Relaxed structures: R-3m Pt3Te4(0001) on R-3 CaPdF6(01-12)

9 cells of Pt3Te4(0001) on 4 of CaPdF6(01-12), with [11-20] along [01-1-1]; the film is strained by −2.6% and −4.9% in the plane and +6.1% along its normal. The learned potential PET-MAD placed the film on the substrate, for up to three pairs of terminations. DFT then relaxed up to 6 Å on each side of the interface, with the rest of the substrate held and the rest of the film rigid, and the same atoms of each slab alone.

The interface (20 Ca, 120 F, 20 Pd, 27 Pt and 36 Te atoms), relaxed in r2SCAN+rVV10:
223
Lattice="0 11.4085 0 -10.1161 -5.7043 0 0 0 44.8" pbc="T T F"
F -6.681 -0.025 7.141
F -1.623 -0.025 7.141
F -6.681 5.679 7.141
F -1.623 5.679 7.141
F -8.258 -2.047 8.133
F -8.258 3.657 8.133
F -3.2 3.657 8.133
F -3.2 9.361 8.133
F -9.078 0.579 8.159
F -4.02 0.579 8.159
F -9.078 6.283 8.159
F -4.02 6.283 8.159
Pd -7.537 -0.377 8.774
Pd -2.479 -0.377 8.774
Pd -7.537 5.327 8.774
Pd -2.479 5.327 8.774
Ca -10.022 -3.261 8.902
Ca -10.022 2.444 8.902
Ca -4.964 2.443 8.902
Ca -4.964 8.148 8.902
F -6.002 -1.341 9.385
F -6.835 1.287 9.418
F -1.777 1.287 9.418
F -6.002 4.363 9.385
F -0.944 4.363 9.385
F -6.835 6.991 9.418
F -1.777 6.991 9.418
F -0.944 10.067 9.385
F -8.384 -0.744 10.489
F -3.326 -0.744 10.489
F -8.384 4.961 10.489
F -3.326 4.961 10.489
F -9.229 -3.567 10.932
F -9.229 2.137 10.932
F -4.171 2.137 10.932
F -4.171 7.842 10.932
F -6.587 -2.942 11.927
F -6.587 2.762 11.927
F -1.529 2.762 11.927
F -1.529 8.467 11.927
F -5.749 0.155 11.976
F -0.691 0.155 11.976
F -5.749 5.86 11.976
F -0.691 5.86 11.976
Ca -7.587 -1.023 12.599
Ca -2.529 -1.023 12.599
Pd -5.058 1.829 12.599
Pd 0 1.829 12.599
Ca -7.587 4.681 12.599
Ca -2.529 4.681 12.599
Pd -5.058 7.533 12.599
Pd 0 7.533 12.599
F -9.428 -2.198 13.211
F -4.369 -2.198 13.211
F -9.428 3.507 13.211
F -4.369 3.507 13.211
F -8.572 -4.795 13.259
F -8.572 0.909 13.259
F -3.514 0.909 13.259
F -3.514 6.613 13.259
F -5.913 1.52 14.283
F -0.855 1.52 14.283
F -5.913 7.224 14.283
F -0.855 7.224 14.283
F -6.732 -1.324 14.677
F -6.732 4.38 14.677
F -1.674 4.38 14.677
F -1.674 10.085 14.677
F -8.276 -3.311 15.749
F -9.131 -0.713 15.702
F -4.073 -0.713 15.702
F -8.276 2.394 15.749
F -3.218 2.394 15.749
F -9.131 4.991 15.702
F -4.073 4.991 15.702
F -3.218 8.098 15.749
Pd -7.587 -1.633 16.362
Ca -5.058 1.219 16.362
Ca 0 1.219 16.362
Pd -7.587 4.071 16.362
Pd -2.529 4.071 16.362
Ca -5.058 6.923 16.362
Ca 0 6.923 16.362
Pd -2.529 9.776 16.362
F -6.043 -2.553 17.022
F -6.899 0.045 16.974
F -1.84 0.045 16.974
F -6.043 3.152 17.022
F -0.985 3.152 17.022
F -6.899 5.749 16.974
F -1.84 5.749 16.974
F -0.985 8.856 17.022
F -8.442 -1.942 18.046
F -8.442 3.762 18.046
F -3.384 3.762 18.046
F -3.384 9.467 18.046
F -9.261 -4.786 18.44
F -9.261 0.919 18.44
F -4.203 0.919 18.44
F -4.203 6.623 18.44
F -5.747 -1.068 19.512
F -6.602 1.529 19.465
F -1.544 1.529 19.465
F -5.747 4.636 19.512
F -0.689 4.636 19.512
F -6.602 7.233 19.465
F -1.544 7.234 19.465
F -0.689 10.34 19.512
Pd -10.11 -5.106 20.132
Ca -7.559 -2.252 20.1
Pd -10.102 0.593 20.128
Pd -5.051 0.599 20.125
Pd -5.067 6.316 20.123
Ca -7.551 3.464 20.168
Ca -2.47 3.453 20.195
Ca -2.482 9.147 20.171
F -9.344 -3.466 20.772
F -9.324 2.226 20.809
F -4.257 2.218 20.834
F -4.346 7.99 20.771
F -8.64 -0.442 21.032
F -3.574 -0.411 21.021
F -8.644 5.311 20.991
F -3.609 5.294 20.992
F -6.005 0.307 21.756
F -0.914 0.328 21.794
F -0.914 5.962 21.762
F -6.04 6.07 21.753
F -6.901 -2.476 22.223
F -1.243 3.046 22.219
F -6.377 3.341 22.178
F -1.261 9.028 22.195
F -2.788 6.924 23.083
Ca -9.503 -0.107 23.309
Ca -4.46 0.035 23.286
F -3.487 3.695 23.349
Ca -4.563 5.603 23.309
F -7.794 1.283 23.397
F -3.459 -1.902 23.525
Ca -9.754 5.711 23.556
F -2.576 1.079 23.72
F -8.512 3.903 23.691
F -7.851 6.893 23.888
Pd -1.935 8.419 23.909
Pd -6.916 2.882 24.004
Pd -1.895 2.862 24.041
Pd -6.891 -2.839 24.136
F -5.267 7.577 24.063
F -8.522 -1.834 24.297
F -5.338 1.829 24.34
F -0.38 7.359 24.318
F -5.972 -1.159 24.436
F -1.149 4.604 24.409
F -0.322 1.904 24.669
F -6.021 4.481 24.652
F -1.073 9.984 24.704
F -2.735 7.759 25.523
F -7.506 2.454 25.769
F -2.652 2.818 25.809
F -6.797 -3.128 26.038
Te -5.213 -0.798 27.718
Te -5.199 3.001 27.743
Te -5.198 6.767 27.733
Te -8.692 -2.71 27.763
Te -8.646 1.087 27.751
Te -1.82 1.052 27.805
Te -8.627 4.905 27.756
Te -1.84 4.924 27.786
Te -1.792 8.763 27.828
Pt -7.461 -0.813 29.195
Pt -4.075 1.086 29.235
Pt -7.446 2.992 29.204
Pt -7.454 6.81 29.205
Pt -4.068 8.705 29.21
Pt -0.734 3.001 29.289
Pt -4.071 4.891 29.255
Pt -0.707 6.818 29.29
Pt -0.677 10.618 29.344
Te -6.299 -2.704 30.643
Te -6.311 1.088 30.644
Te -6.312 4.902 30.649
Te -9.64 -4.564 30.734
Te -9.667 -0.808 30.686
Te -2.938 -0.813 30.702
Te -9.634 2.989 30.747
Te -2.969 2.978 30.744
Te -2.952 6.81 30.701
Te -8.524 -2.713 33.47
Te -5.152 -0.812 33.47
Te -8.524 1.09 33.47
Te -1.78 1.09 33.47
Te -5.152 2.991 33.47
Te -8.524 4.893 33.47
Te -1.78 4.893 33.47
Te -5.152 6.794 33.47
Te -1.78 8.696 33.47
Pt -7.374 -0.812 34.807
Pt -4.002 1.09 34.807
Pt -7.374 2.991 34.807
Pt -0.629 2.991 34.807
Pt -4.002 4.892 34.807
Pt -7.374 6.794 34.807
Pt -0.629 6.794 34.807
Pt -4.002 8.695 34.807
Pt -0.629 10.597 34.807
Pt -9.601 -4.614 36.333
Pt -6.229 -2.713 36.333
Pt -9.601 -0.811 36.333
Pt -2.857 -0.811 36.333
Pt -6.229 1.09 36.333
Pt -9.601 2.991 36.333
Pt -2.857 2.991 36.333
Pt -6.229 4.893 36.333
Pt -2.857 6.794 36.333
Te -8.449 -2.714 37.663
Te -5.077 -0.812 37.663
Te -8.449 1.089 37.663
Te -1.705 1.089 37.663
Te -5.077 2.991 37.663
Te -8.449 4.892 37.663
Te -1.705 4.892 37.663
Te -5.077 6.793 37.663
Te -1.705 8.695 37.663

The strained slab of R-3m Pt3Te4(0001) alone (27 Pt and 36 Te atoms), relaxed in r2SCAN+rVV10:
63
Lattice="0 11.4085 0 -10.1161 -5.7043 0 0 0 23.04" pbc="T T F"
Te -8.599 -2.696 6.571
Te -5.228 -0.794 6.571
Te -8.599 1.108 6.571
Te -1.855 1.108 6.571
Te -5.227 3.008 6.57
Te -8.6 4.91 6.571
Te -1.856 4.91 6.571
Te -5.227 6.812 6.571
Te -1.855 8.713 6.571
Pt -7.454 -0.793 8.044
Pt -4.082 1.108 8.044
Pt -7.454 3.01 8.044
Pt -0.71 3.01 8.044
Pt -4.082 4.911 8.044
Pt -7.454 6.812 8.044
Pt -0.71 6.812 8.044
Pt -4.082 8.714 8.044
Pt -0.71 10.615 8.044
Te -9.682 -4.596 9.494
Te -6.311 -2.694 9.494
Te -9.682 -0.793 9.495
Te -2.939 -0.793 9.494
Te -6.31 1.109 9.494
Te -9.683 3.01 9.494
Te -2.939 3.01 9.494
Te -6.311 4.911 9.495
Te -2.938 6.813 9.494
Te -8.523 -2.696 12.32
Te -5.151 -0.794 12.32
Te -8.523 1.107 12.32
Te -1.779 1.107 12.32
Te -5.151 3.009 12.32
Te -8.523 4.91 12.32
Te -1.779 4.91 12.32
Te -5.151 6.812 12.32
Te -1.779 8.713 12.32
Pt -7.373 -0.794 13.657
Pt -4.001 1.107 13.657
Pt -7.373 3.009 13.657
Pt -0.629 3.008 13.657
Pt -4.001 4.91 13.657
Pt -7.373 6.811 13.657
Pt -0.629 6.811 13.657
Pt -4.001 8.713 13.657
Pt -0.629 10.614 13.657
Pt -9.6 -4.597 15.183
Pt -6.228 -2.695 15.183
Pt -9.6 -0.794 15.183
Pt -2.856 -0.794 15.183
Pt -6.228 1.107 15.183
Pt -9.6 3.009 15.183
Pt -2.856 3.009 15.183
Pt -6.228 4.91 15.183
Pt -2.856 6.812 15.183
Te -8.448 -2.696 16.512
Te -5.076 -0.795 16.512
Te -8.448 1.107 16.512
Te -1.704 1.107 16.512
Te -5.076 3.008 16.512
Te -8.448 4.909 16.512
Te -1.704 4.909 16.512
Te -5.076 6.811 16.512
Te -1.704 8.712 16.512

The interface (20 Ca, 120 F, 20 Pd, 27 Pt and 36 Te atoms), relaxed in r2SCAN+rVV10:
223
Lattice="0 11.4085 0 -10.1161 -5.7043 0 0 0 44.8" pbc="T T F"
F -6.681 -0.025 7.122
F -1.623 -0.025 7.122
F -6.681 5.679 7.122
F -1.623 5.679 7.122
F -8.258 -2.047 8.113
F -9.078 0.579 8.139
F -4.02 0.579 8.139
F -8.258 3.657 8.113
F -3.2 3.657 8.113
F -9.078 6.283 8.139
F -4.02 6.283 8.139
F -3.2 9.361 8.113
Pd -7.537 -0.377 8.755
Pd -2.479 -0.377 8.755
Pd -7.537 5.327 8.755
Pd -2.479 5.327 8.755
Ca -10.022 -3.261 8.882
Ca -10.022 2.444 8.882
Ca -4.964 2.443 8.882
Ca -4.964 8.148 8.882
F -6.002 -1.341 9.366
F -6.835 1.287 9.398
F -1.777 1.287 9.398
F -6.002 4.363 9.366
F -0.944 4.363 9.366
F -6.835 6.991 9.398
F -1.777 6.991 9.398
F -0.944 10.067 9.366
F -8.384 -0.744 10.469
F -3.326 -0.744 10.469
F -8.384 4.961 10.469
F -3.326 4.961 10.469
F -9.229 -3.567 10.912
F -9.229 2.137 10.912
F -4.171 2.137 10.912
F -4.171 7.842 10.912
F -6.587 -2.942 11.907
F -6.587 2.762 11.907
F -1.529 2.762 11.907
F -1.529 8.467 11.907
F -5.749 0.155 11.956
F -0.691 0.155 11.956
F -5.749 5.86 11.956
F -0.691 5.86 11.956
Ca -7.587 -1.023 12.579
Ca -2.529 -1.023 12.579
Pd -5.058 1.829 12.579
Pd 0 1.829 12.579
Ca -7.587 4.681 12.579
Ca -2.529 4.681 12.579
Pd -5.058 7.533 12.579
Pd 0 7.533 12.579
F -8.572 -4.795 13.239
F -9.428 -2.198 13.191
F -4.369 -2.198 13.191
F -8.572 0.909 13.239
F -3.514 0.909 13.239
F -9.428 3.507 13.191
F -4.369 3.507 13.191
F -3.514 6.613 13.239
F -5.913 1.52 14.264
F -0.855 1.52 14.264
F -5.913 7.224 14.264
F -0.855 7.224 14.264
F -6.732 -1.324 14.657
F -6.732 4.38 14.657
F -1.674 4.38 14.657
F -1.674 10.085 14.657
F -8.276 -3.311 15.73
F -9.131 -0.713 15.682
F -4.073 -0.713 15.682
F -8.276 2.394 15.73
F -3.218 2.394 15.73
F -9.131 4.991 15.682
F -4.073 4.991 15.682
F -3.218 8.098 15.73
Pd -7.587 -1.633 16.342
Ca -5.058 1.219 16.342
Ca 0 1.219 16.342
Pd -7.587 4.071 16.342
Pd -2.529 4.071 16.342
Ca -5.058 6.923 16.342
Ca 0 6.923 16.342
Pd -2.529 9.776 16.342
F -6.043 -2.553 17.002
F -6.899 0.045 16.954
F -1.84 0.045 16.954
F -6.043 3.152 17.002
F -0.985 3.152 17.002
F -6.899 5.749 16.954
F -1.84 5.749 16.954
F -0.985 8.856 17.002
F -8.442 -1.942 18.026
F -8.442 3.762 18.026
F -3.384 3.762 18.026
F -3.384 9.467 18.026
F -9.261 -4.786 18.42
F -9.261 0.919 18.42
F -4.203 0.919 18.42
F -4.203 6.623 18.42
F -6.602 1.529 19.445
F -1.544 1.529 19.445
F -6.602 7.233 19.445
F -1.544 7.234 19.445
F -5.747 -1.068 19.492
F -5.747 4.636 19.492
F -0.689 4.636 19.492
F -0.689 10.34 19.492
Pd -10.111 -5.111 20.109
Ca -7.56 -2.248 20.094
Pd -10.106 0.594 20.109
Pd -5.054 0.603 20.103
Pd -5.07 6.32 20.098
Ca -7.535 3.46 20.166
Ca -2.468 3.453 20.191
Ca -2.485 9.149 20.154
F -9.338 -3.474 20.749
F -4.338 7.985 20.74
F -9.327 2.231 20.775
F -4.28 2.236 20.787
F -8.647 5.302 20.949
F -8.657 -0.446 21.021
F -3.584 -0.403 20.997
F -3.626 5.293 20.961
F -6.006 0.334 21.738
F -0.938 5.969 21.736
F -6.06 6.107 21.714
F -0.921 0.283 21.761
F -6.728 -2.446 22.168
F -1.229 3.009 22.199
F -6.369 3.447 22.198
F -1.301 8.882 22.164
F -2.841 6.782 23.175
Ca -9.574 -0.102 23.319
Ca -4.527 -0.054 23.302
F -7.855 1.284 23.291
F -3.498 3.641 23.261
Ca -4.677 5.481 23.288
F -3.537 9.397 23.385
F -2.629 1.03 23.645
Ca -9.811 5.669 23.552
F -8.554 3.879 23.735
F -7.898 6.858 23.65
Pd -2.018 8.352 23.892
Pd -6.964 2.833 24.009
Pd -1.93 2.802 24.006
Pd -6.928 -2.921 24.054
F -8.553 -1.89 24.102
F -5.321 7.458 24.117
F -5.394 1.76 24.322
F -1.176 4.53 24.423
F -0.464 7.324 24.399
F -5.99 -1.288 24.52
F -1.192 9.96 24.632
F -0.378 1.83 24.695
F -6.059 4.394 24.748
F -2.831 7.835 25.547
F -7.618 2.25 25.74
F -2.751 2.746 25.743
F -7.084 -3.327 25.921
Te -5.216 -0.784 27.718
Te -8.584 4.932 27.718
Te -1.859 4.936 27.734
Te -5.212 6.803 27.741
Te -8.662 -2.677 27.823
Te -8.618 1.112 27.772
Te -1.849 1.082 27.777
Te -5.225 3.019 27.761
Te -1.817 8.76 27.85
Pt -7.427 -0.786 29.06
Pt -4.084 1.107 29.073
Pt -7.464 3.02 29.072
Pt -0.776 3.019 29.097
Pt -4.066 4.915 29.083
Pt -7.443 6.821 29.069
Pt -0.719 6.806 29.102
Pt -4.092 8.721 29.064
Pt -0.648 10.652 29.132
Pt -9.667 -4.557 30.644
Pt -6.314 -2.699 30.615
Pt -9.675 -0.819 30.607
Pt -2.92 -0.81 30.614
Pt -6.315 1.109 30.61
Pt -9.685 2.986 30.645
Pt -6.311 4.901 30.603
Pt -2.948 6.815 30.633
Pt -2.979 2.986 30.657
Te -5.152 -0.792 31.921
Te -8.532 1.084 31.935
Te -1.787 1.097 31.948
Te -8.533 4.914 31.925
Te -1.792 4.901 31.928
Te -5.172 6.806 31.929
Te -8.513 -2.68 31.968
Te -5.192 3.005 31.954
Te -1.79 8.705 31.966
Te -7.379 -0.794 34.735
Te -4.007 1.107 34.735
Te -7.379 3.008 34.735
Te -0.635 3.008 34.735
Te -4.007 4.91 34.735
Te -7.379 6.811 34.735
Te -0.635 6.811 34.735
Te -4.007 8.713 34.735
Te -0.635 10.614 34.735
Pt -9.606 -4.597 36.205
Pt -6.234 -2.696 36.205
Pt -9.606 -0.794 36.205
Pt -2.862 -0.794 36.205
Pt -6.234 1.107 36.205
Pt -9.606 3.008 36.205
Pt -2.862 3.008 36.205
Pt -6.234 4.91 36.205
Pt -2.862 6.811 36.205
Te -8.461 -2.697 37.705
Te -5.089 -0.795 37.705
Te -8.461 1.106 37.705
Te -1.717 1.106 37.705
Te -5.089 3.008 37.705
Te -8.461 4.909 37.705
Te -1.717 4.909 37.705
Te -5.089 6.811 37.705
Te -1.717 8.712 37.705

The strained slab of R-3m Pt3Te4(0001) alone (27 Pt and 36 Te atoms), relaxed in r2SCAN+rVV10:
63
Lattice="0 11.4085 0 -10.1161 -5.7043 0 0 0 23.04" pbc="T T F"
Te -8.609 -2.691 6.542
Te -5.237 -0.789 6.542
Te -8.609 1.112 6.542
Te -1.865 1.112 6.542
Te -5.237 3.014 6.542
Te -8.609 4.915 6.542
Te -1.865 4.915 6.542
Te -5.237 6.816 6.542
Te -1.865 8.718 6.542
Pt -7.459 -0.79 7.867
Pt -4.087 1.111 7.867
Pt -7.459 3.013 7.867
Pt -0.715 3.013 7.867
Pt -4.087 4.914 7.867
Pt -7.459 6.815 7.867
Pt -0.715 6.816 7.867
Pt -4.087 8.717 7.867
Pt -0.715 10.618 7.867
Pt -9.695 -4.606 9.401
Pt -6.323 -2.705 9.401
Pt -9.695 -0.804 9.401
Pt -2.951 -0.804 9.401
Pt -6.323 1.098 9.401
Pt -9.695 2.999 9.401
Pt -2.951 2.999 9.401
Pt -6.323 4.901 9.401
Pt -2.951 6.802 9.401
Te -8.543 -2.702 10.72
Te -5.171 -0.8 10.72
Te -8.543 1.101 10.72
Te -1.799 1.101 10.72
Te -5.171 3.002 10.72
Te -8.543 4.904 10.72
Te -1.798 4.904 10.72
Te -5.171 6.805 10.72
Te -1.799 8.707 10.72
Te -7.385 -0.802 13.543
Te -4.013 1.099 13.543
Te -7.385 3.001 13.543
Te -0.641 3.001 13.543
Te -4.013 4.902 13.543
Te -7.385 6.803 13.543
Te -0.641 6.803 13.543
Te -4.013 8.705 13.543
Te -0.641 10.606 13.543
Pt -9.612 -4.605 15.013
Pt -6.24 -2.704 15.013
Pt -9.612 -0.802 15.013
Pt -2.868 -0.802 15.013
Pt -6.24 1.099 15.013
Pt -9.612 3 15.013
Pt -2.868 3 15.013
Pt -6.24 4.902 15.013
Pt -2.868 6.803 15.013
Te -8.467 -2.704 16.513
Te -5.095 -0.803 16.513
Te -8.467 1.098 16.513
Te -1.723 1.098 16.513
Te -5.095 3 16.513
Te -8.467 4.901 16.513
Te -1.723 4.901 16.513
Te -5.095 6.803 16.513
Te -1.723 8.704 16.513
